Relaxed point defects in Lu6Hf3N10 (C2/m)

Each is one defect in a periodic cell, named by the atoms that it adds and removes. Nearby atoms may have rearranged, and its site needn't be the most stable one. Unless it was free, the lattice is the bulk crystal's, which may come from another functional.

One interstitial He atom (HeHf9Lu18N30), relaxed in r2SCAN with the lattice free:
58
Lattice="-0.9847 -8.2153 -5.4035 1.9695 0 10.807 -9.5633 0 -5.4031" pbc="T T T"
Hf -8.634 -8.193 -8.09
N -4.642 -8.193 -6.866
N -7.779 -6.428 -6.879
He -0.997 -8.193 -5.394
Lu -3.861 -6.603 -5.394
Lu -6.716 -5.004 -5.394
N -8.628 -4.876 -4.001
N -2.91 -4.878 -4.001
N -5.767 -3.294 -4
N -8.792 -8.193 -3.923
N -3.077 -8.193 -3.919
N -5.653 -6.426 -3.907
N -8.507 -1.749 -3.901
Hf -4.794 -8.193 -2.692
Lu -7.652 -6.612 -2.696
Lu -1.936 -6.612 -2.688
Hf -4.794 -4.918 -2.692
Hf -7.653 -3.252 -2.691
Hf -1.935 -3.252 -2.693
Lu -4.794 -1.557 -2.692
N -6.511 -8.193 -1.465
N -0.797 -8.193 -1.461
N -3.935 -6.426 -1.477
N -6.795 -1.742 -1.476
N -1.081 -1.749 -1.483
N -6.679 -4.878 -1.383
N -0.961 -4.876 -1.382
N -3.821 -3.294 -1.384
Lu -5.727 -6.603 0.01
Lu -0.012 -6.604 0.01
Lu -2.872 -5.004 0.01
Lu -5.732 -3.166 0.009
Lu -0.012 -3.17 0.01
Lu -2.876 -1.567 0.009
N -4.782 -4.876 1.404
N -7.643 -3.294 1.402
N -1.925 -3.292 1.402
N -4.946 -8.193 1.482
N -7.523 -6.421 1.502
N -1.809 -6.428 1.495
N -4.668 -1.744 1.496
Hf -0.954 -8.193 2.706
Lu -3.809 -6.613 2.712
Hf -6.668 -4.918 2.712
Hf -0.951 -4.918 2.711
Hf -3.809 -3.252 2.712
Lu -6.668 -1.558 2.708
Lu -0.951 -1.558 2.715
N -0.096 -6.421 3.921
N -2.95 -1.744 3.927
N -2.837 -4.876 4.019
N -5.694 -3.292 4.021
N 0.024 -3.294 4.021
Lu 0.972 -5 5.413
Lu -1.887 -3.166 5.414
Lu -4.743 -1.567 5.414
Lu 0.972 -1.566 5.413
N -0.824 -1.742 6.899
